Relaxed structures from a DFT study of CH3C(CH)N adsorbed on Mo(111)

They can include metastable forms and reference structures, such as a clean host or a free molecule. Learned potentials proposed many of the starting structures, and made any amorphous part.

A slab (C3H4Mo84N), relaxed in rev-vdW-DF2 with the first 42 atoms held:
92
Lattice="11.7814 0 0 -5.8907 10.203 0 0 0 27.5" pbc="T T F"
Mo 9.257 0.486 6
Mo 1.683 1.943 6
Mo 5.891 3.401 6
Mo -1.683 4.859 6
Mo 2.525 6.316 6
Mo 6.732 7.774 6
Mo -0.841 9.231 6
Mo 6.732 0.972 6.909
Mo -0.841 2.429 6.909
Mo 3.366 3.887 6.909
Mo 7.574 5.344 6.909
Mo 0 6.802 6.909
Mo 4.208 8.26 6.909
Mo -3.366 9.717 6.909
Mo 0 0 7.818
Mo 4.208 1.458 7.818
Mo 8.415 2.915 7.818
Mo 0.842 4.373 7.818
Mo 5.049 5.83 7.818
Mo -2.525 7.288 7.818
Mo 1.683 8.745 7.818
Mo 9.257 0.486 8.727
Mo 1.683 1.943 8.727
Mo 5.891 3.401 8.727
Mo -1.683 4.859 8.727
Mo 2.525 6.316 8.727
Mo 6.732 7.774 8.727
Mo -0.841 9.231 8.727
Mo 6.732 0.972 9.636
Mo -0.841 2.429 9.636
Mo 3.366 3.887 9.636
Mo 7.574 5.344 9.636
Mo 0 6.802 9.636
Mo 4.208 8.26 9.636
Mo -3.366 9.717 9.636
Mo 0 0 10.545
Mo 4.208 1.458 10.545
Mo 8.415 2.915 10.545
Mo 0.842 4.373 10.545
Mo 5.049 5.83 10.545
Mo -2.525 7.288 10.545
Mo 1.683 8.745 10.545
Mo 9.256 0.485 11.468
Mo 1.683 1.951 11.459
Mo 5.888 3.401 11.471
Mo -1.685 4.859 11.467
Mo 2.526 6.316 11.454
Mo 6.723 7.771 11.461
Mo -0.835 9.225 11.463
Mo 6.729 0.959 12.405
Mo -0.846 2.429 12.405
Mo 3.364 3.884 12.393
Mo 7.573 5.335 12.401
Mo -0.007 6.794 12.37
Mo 4.196 8.264 12.405
Mo -3.368 9.709 12.386
Mo 0.004 0.019 13.282
Mo 4.213 1.45 13.291
Mo 8.402 2.905 13.302
Mo 0.831 4.389 13.305
Mo 5.034 5.832 13.292
Mo -2.53 7.28 13.289
Mo 1.68 8.724 13.307
Mo 9.222 0.486 14.272
Mo 1.671 1.945 14.264
Mo 5.894 3.399 14.292
Mo -1.699 4.84 14.274
Mo 2.525 6.304 14.269
Mo 6.735 7.751 14.263
Mo -0.841 9.223 14.264
Mo 6.716 0.932 15.047
Mo -0.842 2.444 15.033
Mo 3.343 3.817 15.013
Mo 7.562 5.322 15.041
Mo -3.367 9.706 15.004
Mo -0.088 6.779 15.066
Mo 4.296 8.39 15.062
Mo 4.971 5.825 15.723
Mo 0.034 0.038 15.756
Mo 4.202 1.433 15.752
Mo 8.403 2.9 15.752
Mo 0.873 4.461 15.792
Mo -2.598 7.301 15.762
Mo 1.65 8.588 15.829
N 3.147 7.002 16.2
C 0.942 6.51 17.033
C 2.285 6.916 17.296
H 0.312 6.524 17.936
H 3.719 7.824 18.627
C 2.855 7.145 18.67
H 3.197 6.186 19.097
H 2.098 7.561 19.349

A slab (C3H4Mo84N), relaxed in rev-vdW-DF2 with the first 42 atoms held:
92
Lattice="11.7814 0 0 -5.8907 10.203 0 0 0 27.5" pbc="T T F"
Mo 9.257 0.486 6
Mo 1.683 1.943 6
Mo 5.891 3.401 6
Mo -1.683 4.859 6
Mo 2.525 6.316 6
Mo 6.732 7.774 6
Mo -0.841 9.231 6
Mo 6.732 0.972 6.909
Mo -0.841 2.429 6.909
Mo 3.366 3.887 6.909
Mo 7.574 5.344 6.909
Mo 0 6.802 6.909
Mo 4.208 8.26 6.909
Mo -3.366 9.717 6.909
Mo 0 0 7.818
Mo 4.208 1.458 7.818
Mo 8.415 2.915 7.818
Mo 0.842 4.373 7.818
Mo 5.049 5.83 7.818
Mo -2.525 7.288 7.818
Mo 1.683 8.745 7.818
Mo 9.257 0.486 8.727
Mo 1.683 1.943 8.727
Mo 5.891 3.401 8.727
Mo -1.683 4.859 8.727
Mo 2.525 6.316 8.727
Mo 6.732 7.774 8.727
Mo -0.841 9.231 8.727
Mo 6.732 0.972 9.636
Mo -0.841 2.429 9.636
Mo 3.366 3.887 9.636
Mo 7.574 5.344 9.636
Mo 0 6.802 9.636
Mo 4.208 8.26 9.636
Mo -3.366 9.717 9.636
Mo 0 0 10.545
Mo 4.208 1.458 10.545
Mo 8.415 2.915 10.545
Mo 0.842 4.373 10.545
Mo 5.049 5.83 10.545
Mo -2.525 7.288 10.545
Mo 1.683 8.745 10.545
Mo 9.255 0.491 11.46
Mo 1.684 1.939 11.471
Mo 5.888 3.399 11.465
Mo -1.684 4.863 11.47
Mo 2.526 6.312 11.464
Mo 6.733 7.777 11.471
Mo -0.844 9.229 11.467
Mo 6.723 0.975 12.384
Mo -0.844 2.422 12.394
Mo 3.367 3.87 12.406
Mo 7.577 5.349 12.4
Mo 0.001 6.794 12.387
Mo 4.21 8.26 12.391
Mo -3.365 9.707 12.377
Mo 4.185 1.427 13.308
Mo 8.405 2.927 13.289
Mo 0.838 4.375 13.298
Mo 5.044 5.823 13.297
Mo -2.536 7.317 13.314
Mo 1.69 8.742 13.289
Mo -5.877 10.2 13.305
Mo 9.239 0.496 14.243
Mo 1.681 1.938 14.239
Mo 6.716 7.778 14.244
Mo -0.816 9.225 14.197
Mo 5.878 3.41 14.265
Mo -1.696 4.873 14.277
Mo 2.53 6.303 14.268
Mo 6.71 0.973 15.006
Mo -0.864 2.441 15.015
Mo 3.363 3.854 15.034
Mo 7.576 5.368 15.033
Mo 0.007 6.811 15.019
Mo 4.189 8.258 15.021
Mo -3.408 9.721 15.161
Mo 8.387 2.922 15.74
Mo 0.832 4.378 15.743
Mo 5.054 5.8 15.745
Mo 1.7 8.74 15.741
Mo 4.258 1.395 15.83
Mo -2.457 7.279 15.782
Mo 11.627 0.027 15.857
N -4.501 9.924 16.983
C -2.137 9.852 17.08
H -1.266 9.293 17.465
C -3.398 9.404 17.567
H -4.118 7.455 18.201
C -3.583 8.328 18.617
H -2.624 8.005 19.044
H -4.218 8.726 19.425
